Relaxed structures: P-3m1 MgCl2(0001) on Fd-3m Si(110)

11 cells of MgCl2(0001) on 6 of Si(110), with [5-4-10] along [1-1-1]; the film is strained by +3.5% and −2.9% in the plane and +0.0% along its normal. The learned potential PET-MAD placed the film on the substrate, for up to three pairs of terminations. DFT then relaxed up to 6 Å on each side of the interface, with the rest of the substrate held and the rest of the film rigid, and the same atoms of each slab alone.

The interface (88 Cl, 12 H, 44 Mg and 144 Si atoms), relaxed in r2SCAN+rVV10:
288
Lattice="7.6806 5.431 0 -7.6806 10.862 0 0 0 60.48" pbc="T T F"
H 0.008 2.223 7.314
H -1.909 4.58 7.314
H 1.932 4.58 7.314
H 5.772 4.58 7.314
H -3.832 7.654 7.314
H 0.008 7.654 7.314
H 3.848 7.654 7.314
H -5.749 10.012 7.314
H -1.909 10.011 7.314
H 1.932 10.011 7.314
H -3.832 13.085 7.314
H 0.008 13.085 7.314
Si 0.008 1.355 8.53
Si -1.913 5.451 8.529
Si 1.927 5.451 8.529
Si 5.768 5.451 8.529
Si -3.832 6.786 8.53
Si 0.008 6.786 8.53
Si 3.849 6.786 8.53
Si -5.753 10.882 8.529
Si -1.913 10.882 8.529
Si 1.928 10.882 8.529
Si -3.832 12.217 8.53
Si 0.008 12.217 8.53
Si 0.006 2.723 10.43
Si 3.846 2.723 10.43
Si -1.913 4.077 10.428
Si 1.927 4.077 10.428
Si 5.767 4.077 10.428
Si -3.834 8.154 10.43
Si 0.006 8.154 10.43
Si 3.846 8.154 10.43
Si -5.754 9.508 10.428
Si -1.914 9.508 10.428
Si 1.927 9.508 10.428
Si 0.006 13.585 10.43
Si 0.004 1.359 12.342
Si -1.918 5.435 12.344
Si 1.922 5.435 12.344
Si 5.763 5.435 12.344
Si -3.836 6.79 12.342
Si 0.004 6.79 12.342
Si 3.844 6.79 12.342
Si -5.758 10.866 12.344
Si -1.918 10.866 12.344
Si 1.922 10.866 12.344
Si -3.836 12.221 12.342
Si 0.004 12.221 12.342
Si 0 2.716 14.257
Si 3.84 2.716 14.257
Si -1.92 4.073 14.257
Si 1.92 4.073 14.257
Si 5.76 4.073 14.257
Si -3.84 8.147 14.257
Si 0 8.146 14.257
Si 3.84 8.146 14.257
Si -5.76 9.504 14.257
Si -1.92 9.504 14.257
Si 1.92 9.504 14.257
Si 0 13.578 14.257
Si 0 1.358 16.177
Si -1.92 5.431 16.177
Si 1.92 5.431 16.177
Si 5.76 5.431 16.177
Si -3.84 6.789 16.177
Si 0 6.789 16.177
Si 3.84 6.789 16.177
Si -5.76 10.862 16.177
Si -1.92 10.862 16.177
Si 1.92 10.862 16.177
Si -3.84 12.22 16.177
Si 0 12.22 16.177
Si 0 2.716 18.097
Si 3.84 2.715 18.097
Si -1.92 4.073 18.097
Si 1.92 4.073 18.097
Si 5.76 4.073 18.097
Si -3.84 8.147 18.097
Si 0 8.146 18.097
Si 3.84 8.146 18.097
Si -5.76 9.504 18.097
Si -1.92 9.504 18.097
Si 1.92 9.504 18.097
Si 0 13.578 18.097
Si 0 1.358 20.017
Si -1.92 5.431 20.017
Si 1.92 5.431 20.017
Si 5.76 5.431 20.017
Si -3.84 6.789 20.017
Si 0 6.789 20.017
Si 3.84 6.789 20.017
Si -5.76 10.862 20.017
Si -1.92 10.862 20.017
Si 1.92 10.862 20.017
Si -3.84 12.22 20.017
Si 0 12.22 20.017
Si 0 2.716 21.938
Si 3.84 2.715 21.938
Si -1.92 4.073 21.938
Si 1.92 4.073 21.938
Si 5.76 4.073 21.938
Si -3.84 8.147 21.938
Si 0 8.146 21.938
Si 3.84 8.146 21.938
Si -5.76 9.504 21.938
Si -1.92 9.504 21.938
Si 1.92 9.504 21.938
Si 0 13.578 21.938
Si 0 1.358 23.858
Si -1.92 5.431 23.858
Si 1.92 5.431 23.858
Si 5.76 5.431 23.858
Si -3.84 6.789 23.858
Si 0 6.789 23.858
Si 3.84 6.789 23.858
Si -5.76 10.862 23.858
Si -1.92 10.862 23.858
Si 1.92 10.862 23.858
Si -3.84 12.22 23.858
Si 0 12.22 23.858
Si -0.009 2.701 25.791
Si -1.928 4.066 25.779
Si 1.906 4.058 25.768
Si 5.771 4.082 25.789
Si -3.843 8.143 25.796
Si -0.002 8.139 25.785
Si 3.842 8.114 25.805
Si -5.752 9.53 25.803
Si -1.911 9.501 25.775
Si 1.922 9.485 25.775
Si -3.831 13.582 25.773
Si 0.016 13.598 25.763
Si -1.888 5.44 27.719
Si 5.779 5.384 27.749
Si 1.886 5.471 27.668
Si -3.853 6.719 27.71
Si 3.851 6.758 27.739
Si -1.866 10.909 27.68
Si 1.889 10.851 27.721
Si -3.834 12.174 27.681
Si 0.025 12.267 27.718
Si -0.003 1.4 27.755
Si -0.021 6.865 27.757
Si -5.766 10.832 27.771
Si -1.88 3.614 29.15
Si 1.885 9.021 29.142
Si 3.967 3.066 29.198
Si 1.778 3.721 29.179
Si -3.954 8.502 29.184
Si -1.776 9.16 29.188
Si 0.011 14.082 29.178
Si 3.844 7.945 29.782
Si -0.035 2.422 29.93
Si 5.798 4.365 29.917
Si 0.022 7.861 29.922
Si -5.77 9.784 29.915
Cl -4.498 8.062 33.049
Cl 2.48 10.036 33.033
Cl -1.695 5.588 33.055
Cl 1.804 6.567 33.1
Cl 5.3 7.552 33.13
Cl -1.022 9.074 33.078
Cl -7.315 10.552 33.125
Cl -3.807 11.546 33.086
Cl -0.325 12.525 33.053
Cl 1.114 3.132 33.162
Cl 4.553 4.109 33.167
Mg -2.416 7.561 34.426
Mg 1.081 8.551 34.424
Mg 4.578 9.537 34.431
Mg -5.213 10.038 34.431
Mg -1.724 11.031 34.446
Mg 1.773 12.006 34.413
Mg -0.318 1.643 34.508
Mg 3.175 2.627 34.535
Mg 0.388 5.104 34.479
Mg 3.871 6.089 34.505
Mg -1.018 14.485 34.481
Cl -1.034 3.632 35.844
Cl -3.823 6.075 35.785
Cl -0.338 7.082 35.805
Cl 3.152 8.082 35.819
Cl -3.129 9.526 35.8
Cl 0.378 10.524 35.79
Cl 1.083 13.959 35.805
Cl 2.46 4.615 35.885
Cl 5.959 5.583 35.875
Cl -5.903 11.98 35.863
Cl -2.398 12.973 35.852
Cl 0.994 3.079 38.917
Cl 4.485 4.066 38.917
Cl -1.799 5.548 38.917
Cl 1.692 6.535 38.917
Cl 5.183 7.523 38.917
Cl -4.592 8.016 38.917
Cl -1.101 9.004 38.917
Cl 2.39 9.991 38.917
Cl -7.385 10.485 38.917
Cl -3.894 11.473 38.917
Cl -0.403 12.46 38.917
Mg -0.408 1.593 40.282
Mg 3.083 2.581 40.282
Mg 0.29 5.049 40.282
Mg 3.781 6.037 40.282
Mg -2.503 7.518 40.282
Mg 0.989 8.505 40.282
Mg 4.48 9.493 40.282
Mg -5.296 9.987 40.282
Mg -1.804 10.974 40.282
Mg 1.687 11.962 40.282
Mg -1.106 14.43 40.282
Cl -1.112 3.563 41.644
Cl 2.379 4.55 41.644
Cl 5.87 5.538 41.644
Cl -3.905 6.031 41.644
Cl -0.414 7.019 41.644
Cl 3.077 8.006 41.644
Cl -3.207 9.488 41.644
Cl 0.284 10.475 41.644
Cl -6 11.956 41.644
Cl -2.509 12.944 41.644
Cl 0.982 13.931 41.644
Cl 0.994 3.079 44.76
Cl 4.485 4.066 44.76
Cl -1.799 5.548 44.76
Cl 1.692 6.535 44.76
Cl 5.183 7.523 44.76
Cl -4.592 8.016 44.76
Cl -1.101 9.004 44.76
Cl 2.39 9.991 44.76
Cl -7.385 10.485 44.76
Cl -3.894 11.473 44.76
Cl -0.403 12.46 44.76
Mg -0.408 1.593 46.124
Mg 3.083 2.581 46.124
Mg 0.29 5.049 46.124
Mg 3.781 6.037 46.124
Mg -2.503 7.518 46.124
Mg 0.989 8.505 46.124
Mg 4.48 9.493 46.124
Mg -5.296 9.987 46.124
Mg -1.804 10.974 46.124
Mg 1.687 11.962 46.124
Mg -1.106 14.43 46.124
Cl -1.112 3.563 47.486
Cl 2.379 4.55 47.486
Cl 5.87 5.538 47.486
Cl -3.905 6.031 47.486
Cl -0.414 7.019 47.486
Cl 3.077 8.006 47.486
Cl -3.207 9.488 47.486
Cl 0.284 10.475 47.486
Cl -6 11.956 47.486
Cl -2.509 12.944 47.486
Cl 0.982 13.931 47.486
Cl 0.903 3.042 50.554
Cl 4.394 4.029 50.554
Cl -1.89 5.51 50.554
Cl 1.601 6.498 50.554
Cl 5.092 7.485 50.554
Cl -4.683 7.979 50.554
Cl -1.192 8.966 50.554
Cl 2.299 9.954 50.554
Cl -3.985 11.435 50.554
Cl -0.494 12.423 50.554
Cl 0.204 15.879 50.554
Mg -0.505 1.555 51.916
Mg 2.986 2.543 51.916
Mg 0.193 5.011 51.916
Mg 3.684 5.999 51.916
Mg -2.6 7.48 51.916
Mg 0.892 8.467 51.916
Mg 4.383 9.455 51.916
Mg -5.393 9.949 51.916
Mg -1.901 10.936 51.916
Mg 1.59 11.924 51.916
Mg -1.203 14.392 51.916
Cl -1.21 3.521 53.285
Cl 2.281 4.508 53.285
Cl 5.772 5.496 53.285
Cl -4.003 5.99 53.285
Cl -0.512 6.977 53.285
Cl 2.979 7.965 53.285
Cl -3.305 9.446 53.285
Cl 0.186 10.433 53.285
Cl -6.098 11.914 53.285
Cl -2.607 12.902 53.285
Cl 0.885 13.889 53.285

The strained slab of P-3m1 MgCl2(0001) alone (88 Cl and 44 Mg atoms), relaxed in r2SCAN+rVV10:
132
Lattice="7.6806 5.431 0 -7.6806 10.862 0 0 0 33.6" pbc="T T F"
Cl 1.124 3.106 6.71
Cl 4.616 4.093 6.711
Cl -1.669 5.574 6.709
Cl 1.822 6.562 6.71
Cl 5.314 7.549 6.71
Cl -4.461 8.044 6.71
Cl -0.969 9.032 6.709
Cl 2.521 10.018 6.708
Cl -7.255 10.512 6.711
Cl -3.763 11.499 6.71
Cl -0.272 12.487 6.709
Mg -0.28 1.619 8.084
Mg 3.211 2.607 8.084
Mg 0.418 5.075 8.084
Mg 3.909 6.062 8.084
Mg -2.374 7.545 8.083
Mg 1.117 8.532 8.084
Mg 4.607 9.518 8.082
Mg -5.168 10.013 8.083
Mg -1.676 11.001 8.083
Mg 1.814 11.988 8.082
Mg -0.977 14.456 8.086
Cl -0.987 3.585 9.446
Cl 2.505 4.573 9.446
Cl 5.996 5.561 9.446
Cl -3.779 6.055 9.444
Cl -0.288 7.043 9.445
Cl 3.203 8.029 9.446
Cl -3.081 9.511 9.445
Cl 0.41 10.498 9.445
Cl -5.874 11.979 9.446
Cl -2.383 12.966 9.446
Cl 1.107 13.954 9.446
Cl 1.021 3.054 12.524
Cl 4.512 4.041 12.524
Cl -1.772 5.522 12.524
Cl 1.719 6.51 12.524
Cl 5.21 7.497 12.524
Cl -4.565 7.991 12.524
Cl -1.074 8.979 12.524
Cl 2.417 9.966 12.524
Cl -7.358 10.46 12.524
Cl -3.867 11.447 12.524
Cl -0.376 12.435 12.524
Mg -0.381 1.568 13.888
Mg 3.111 2.555 13.888
Mg 0.317 5.024 13.888
Mg 3.809 6.011 13.888
Mg -2.475 7.493 13.888
Mg 1.016 8.48 13.888
Mg 4.507 9.468 13.888
Mg -5.268 9.961 13.888
Mg -1.777 10.949 13.888
Mg 1.714 11.936 13.888
Mg -1.079 14.405 13.888
Cl -1.085 3.538 15.25
Cl 2.406 4.525 15.25
Cl 5.897 5.512 15.25
Cl -3.878 6.006 15.25
Cl -0.387 6.994 15.25
Cl 3.104 7.981 15.25
Cl -3.18 9.462 15.25
Cl 0.311 10.45 15.25
Cl -5.973 11.931 15.25
Cl -2.482 12.918 15.25
Cl 1.01 13.906 15.25
Cl 1.021 3.054 18.366
Cl 4.512 4.041 18.366
Cl -1.772 5.522 18.366
Cl 1.719 6.51 18.366
Cl 5.21 7.497 18.366
Cl -4.565 7.991 18.366
Cl -1.074 8.979 18.366
Cl 2.417 9.966 18.366
Cl -7.358 10.46 18.366
Cl -3.867 11.447 18.366
Cl -0.376 12.435 18.366
Mg -0.381 1.568 19.73
Mg 3.111 2.555 19.73
Mg 0.317 5.024 19.73
Mg 3.809 6.011 19.73
Mg -2.475 7.493 19.73
Mg 1.016 8.48 19.73
Mg 4.507 9.468 19.73
Mg -5.268 9.961 19.73
Mg -1.777 10.949 19.73
Mg 1.714 11.936 19.73
Mg -1.079 14.405 19.73
Cl -1.085 3.538 21.092
Cl 2.406 4.525 21.092
Cl 5.897 5.512 21.092
Cl -3.878 6.006 21.092
Cl -0.387 6.994 21.092
Cl 3.104 7.981 21.092
Cl -3.18 9.462 21.092
Cl 0.311 10.45 21.092
Cl -5.973 11.931 21.092
Cl -2.482 12.918 21.092
Cl 1.01 13.906 21.092
Cl 0.93 3.017 24.161
Cl 4.421 4.004 24.161
Cl -1.863 5.485 24.161
Cl 1.628 6.473 24.161
Cl 5.119 7.46 24.161
Cl -4.656 7.954 24.161
Cl -1.165 8.941 24.161
Cl 2.326 9.929 24.161
Cl -3.958 11.41 24.161
Cl -0.467 12.397 24.161
Cl 0.232 15.853 24.161
Mg -0.478 1.53 25.523
Mg 3.013 2.518 25.523
Mg 0.22 4.986 25.523
Mg 3.712 5.974 25.523
Mg -2.573 7.455 25.523
Mg 0.919 8.442 25.523
Mg 4.41 9.43 25.523
Mg -5.365 9.923 25.523
Mg -1.874 10.911 25.523
Mg 1.617 11.898 25.523
Mg -1.176 14.367 25.523
Cl -1.183 3.496 26.892
Cl 2.308 4.483 26.892
Cl 5.8 5.471 26.892
Cl -3.976 5.964 26.892
Cl -0.485 6.952 26.892
Cl 3.007 7.939 26.892
Cl -3.278 9.421 26.892
Cl 0.214 10.408 26.892
Cl -6.071 11.889 26.892
Cl -2.579 12.877 26.892
Cl 0.912 13.864 26.892
